Relaxed structures: P-3m1 PtTe2(0001) on R-3m NaInSe2(10-11)

8 cells of PtTe2(0001) on 4 of NaInSe2(10-11), with [11-20] along [1-210]; the film is strained by −0.1% and −1.6% in the plane and +1.5% along its normal. The learned potential PET-MAD placed the film on the substrate, for up to three pairs of terminations. DFT then relaxed up to 6 Å on each side of the interface, with the rest of the substrate held and the rest of the film rigid, and the same atoms of each slab alone.

The interface (28 In, 28 Na, 24 Pt, 56 Se and 48 Te atoms), relaxed in r2SCAN+rVV10:
184
Lattice="-7.959 0 0 3.9795 -13.9848 0 0 0 53.76" pbc="T T F"
Na -4.022 -10.701 7.162
Na -6.011 -3.709 7.162
Se 2.021 -8.628 7.5
Se 0.031 -1.636 7.5
Se -1.997 -8.759 7.567
Se -3.987 -1.767 7.567
In -3.948 -7.368 8.722
In -0.01 -7.42 8.731
In -5.938 -0.376 8.722
In -2 -0.428 8.731
Se -3.998 -12.481 9.384
Se 0.018 -12.537 9.414
Se -5.988 -5.488 9.384
Se -1.971 -5.545 9.414
Na -1.949 -10.39 10.137
Na 1.949 -10.363 10.117
Na -3.938 -3.397 10.137
Na -0.041 -3.371 10.117
Se -4.002 -8.357 11.2
Se 0.02 -8.367 11.209
Se -5.992 -1.365 11.2
Se -1.969 -1.374 11.209
In -3.977 -13.567 11.993
In -0.003 -13.577 11.963
In -5.967 -6.574 11.993
In -1.993 -6.585 11.963
Se -1.99 -11.889 12.851
Se 1.99 -11.889 12.851
Se -3.98 -4.896 12.851
Se 0 -4.896 12.851
Na -3.98 -9.823 13.672
Na 0 -9.823 13.672
Na -5.969 -2.831 13.672
Na -1.99 -2.831 13.672
Se -1.99 -7.758 14.492
Se 1.99 -7.758 14.492
Se -3.979 -0.765 14.492
Se 0 -0.765 14.492
In -1.99 -13.037 15.371
In 1.99 -13.037 15.371
In -3.979 -6.044 15.371
In 0 -6.044 15.371
Se -3.98 -11.323 16.25
Se 0 -11.323 16.25
Se -5.969 -4.33 16.25
Se -1.99 -4.33 16.25
Na -1.99 -9.257 17.071
Na 1.99 -9.257 17.071
Na -3.979 -2.265 17.071
Na 0 -2.265 17.071
Se -3.98 -7.192 17.892
Se 0 -7.192 17.892
Se -5.969 -0.199 17.892
Se -1.99 -0.199 17.892
In -3.979 -12.47 18.771
In 0 -12.47 18.771
In -5.969 -5.478 18.771
In -1.99 -5.478 18.771
Se -1.99 -10.757 19.65
Se 1.99 -10.757 19.65
Se -3.98 -3.764 19.65
Se 0 -3.764 19.65
Na -3.979 -8.691 20.471
Na 0 -8.691 20.471
Na -5.969 -1.699 20.471
Na -1.99 -1.699 20.471
Se -3.979 -13.618 21.291
Se 0 -13.618 21.291
Se -5.969 -6.625 21.291
Se -1.99 -6.625 21.291
In -1.99 -11.904 22.17
In 1.99 -11.904 22.17
In -3.98 -4.912 22.17
In 0 -4.912 22.17
Se -3.979 -10.19 23.049
Se 0 -10.19 23.049
Se -5.969 -3.198 23.049
Se -1.99 -3.198 23.049
Na -1.99 -8.125 23.87
Na 1.99 -8.125 23.87
Na -3.98 -1.132 23.87
Na 0 -1.132 23.87
Se -1.99 -13.052 24.691
Se 1.99 -13.052 24.691
Se -3.979 -6.059 24.691
Se 0 -6.059 24.691
In 0.009 -11.361 25.535
In -2.006 -4.365 25.539
In -3.966 -11.37 25.586
In -5.979 -4.38 25.578
Se 2.008 -9.58 26.344
Se -0.041 -2.592 26.343
Se -1.947 -9.594 26.36
Se -4.004 -2.594 26.356
Na -3.991 -7.58 27.404
Na 0.056 -7.593 27.437
Na -6.037 -0.578 27.427
Na -1.969 -0.605 27.416
Se -0.014 -12.483 28.115
Se -4.017 -12.434 28.149
Se -5.959 -5.459 28.142
Se -1.944 -5.477 28.106
In -1.882 -10.625 28.822
In 2.109 -10.561 28.813
In -4.157 -3.591 28.826
In -0.086 -3.604 28.801
Se -3.793 -9.256 29.984
Se 0.147 -9.293 29.993
Se -2.182 -2.349 29.997
Se -6.154 -2.217 29.973
Na -2.096 -6.993 30.45
Na -3.799 -0.016 30.476
Te -2.999 -11.728 32.957
Te 0.961 -11.737 32.957
Te -5.049 -8.146 33.001
Te -3.012 -4.746 32.958
Te 0.946 -4.736 32.953
Te -0.987 -1.157 33.005
Te -1.049 -8.161 33.059
Te -4.988 -1.166 33.053
Pt 2.96 -10.514 34.337
Pt -5.015 -3.537 34.348
Pt -1.027 -3.523 34.347
Pt -1.028 -10.529 34.361
Pt -3.047 -7.017 34.44
Pt 0.94 -7.005 34.436
Pt -6.976 -0.012 34.437
Pt -2.989 -0.024 34.439
Te -3.03 -9.365 35.726
Te 0.97 -9.36 35.735
Te -7.006 -2.369 35.73
Te -3.017 -2.371 35.73
Te -0.999 -12.817 35.78
Te 2.981 -12.81 35.764
Te -5.039 -5.825 35.764
Te -1.059 -5.818 35.778
Te -3.03 -11.59 38.361
Te 0.949 -11.59 38.361
Te -5.02 -8.094 38.361
Te -1.04 -8.094 38.361
Te -3.03 -4.598 38.361
Te 0.949 -4.598 38.361
Te -5.02 -1.101 38.361
Te -1.04 -1.101 38.361
Pt -3.031 -13.914 39.742
Pt 0.948 -13.914 39.742
Pt -1.042 -10.418 39.742
Pt 2.938 -10.418 39.742
Pt -3.031 -6.922 39.742
Pt 0.948 -6.922 39.742
Pt -5.021 -3.425 39.742
Pt -1.042 -3.425 39.742
Te -1.04 -12.74 41.124
Te 2.94 -12.74 41.124
Te -3.029 -9.243 41.124
Te 0.95 -9.243 41.124
Te -5.019 -5.747 41.124
Te -1.04 -5.747 41.124
Te -7.009 -2.251 41.124
Te -3.029 -2.251 41.124
Te -3.032 -11.533 43.804
Te 0.947 -11.533 43.804
Te -5.022 -8.037 43.804
Te -1.042 -8.037 43.804
Te -3.032 -4.541 43.804
Te 0.947 -4.541 43.804
Te -5.022 -1.045 43.804
Te -1.042 -1.045 43.804
Pt -3.032 -13.854 45.181
Pt 0.948 -13.854 45.181
Pt -1.042 -10.358 45.181
Pt 2.938 -10.358 45.181
Pt -3.032 -6.861 45.181
Pt 0.948 -6.861 45.181
Pt -5.021 -3.365 45.181
Pt -1.042 -3.365 45.181
Te -1.041 -12.676 46.582
Te 2.939 -12.676 46.582
Te -3.03 -9.18 46.582
Te 0.949 -9.18 46.582
Te -5.02 -5.683 46.582
Te -1.041 -5.683 46.582
Te -7.01 -2.187 46.582
Te -3.03 -2.187 46.582

The strained slab of P-3m1 PtTe2(0001) alone (24 Pt and 48 Te atoms), relaxed in r2SCAN+rVV10:
72
Lattice="-7.959 0 0 3.9795 -13.9848 0 0 0 26.88" pbc="T T F"
Te -3.016 -11.718 6.635
Te 0.963 -11.718 6.635
Te -5.006 -8.221 6.635
Te -1.026 -8.221 6.635
Te -3.016 -4.725 6.635
Te 0.963 -4.725 6.635
Te -5.006 -1.229 6.635
Te -1.026 -1.229 6.635
Pt -1.027 -10.543 8.036
Pt 2.953 -10.543 8.036
Pt -3.016 -7.047 8.036
Pt 0.963 -7.047 8.036
Pt -5.006 -3.55 8.036
Pt -1.027 -3.55 8.036
Pt -6.996 -0.054 8.036
Pt -3.016 -0.054 8.036
Te -1.028 -12.868 9.394
Te 2.951 -12.868 9.394
Te -3.018 -9.372 9.394
Te 0.961 -9.372 9.394
Te -5.008 -5.876 9.394
Te -1.028 -5.876 9.394
Te -6.998 -2.38 9.394
Te -3.018 -2.38 9.394
Te -3.02 -11.642 12.061
Te 0.959 -11.642 12.061
Te -5.01 -8.146 12.061
Te -1.031 -8.146 12.061
Te -3.02 -4.65 12.061
Te 0.959 -4.65 12.061
Te -5.01 -1.153 12.061
Te -1.031 -1.153 12.061
Pt -3.022 -13.966 13.441
Pt 0.958 -13.966 13.441
Pt -1.032 -10.47 13.441
Pt 2.947 -10.47 13.441
Pt -3.022 -6.974 13.441
Pt 0.958 -6.974 13.441
Pt -5.012 -3.478 13.441
Pt -1.032 -3.478 13.441
Te -1.03 -12.792 14.824
Te 2.949 -12.792 14.824
Te -3.02 -9.296 14.824
Te 0.96 -9.296 14.824
Te -5.01 -5.799 14.824
Te -1.03 -5.799 14.824
Te -6.999 -2.303 14.824
Te -3.02 -2.303 14.824
Te -3.023 -11.585 17.504
Te 0.957 -11.585 17.504
Te -5.012 -8.089 17.504
Te -1.033 -8.089 17.504
Te -3.023 -4.593 17.504
Te 0.957 -4.593 17.504
Te -5.012 -1.097 17.504
Te -1.033 -1.097 17.504
Pt -3.022 -13.906 18.88
Pt 0.957 -13.906 18.88
Pt -1.032 -10.41 18.88
Pt 2.947 -10.41 18.88
Pt -3.022 -6.913 18.88
Pt 0.957 -6.913 18.88
Pt -5.012 -3.417 18.88
Pt -1.032 -3.417 18.88
Te -1.031 -12.728 20.282
Te 2.948 -12.728 20.282
Te -3.021 -9.232 20.282
Te 0.959 -9.232 20.282
Te -5.011 -5.735 20.282
Te -1.031 -5.735 20.282
Te -7 -2.239 20.282
Te -3.021 -2.239 20.282
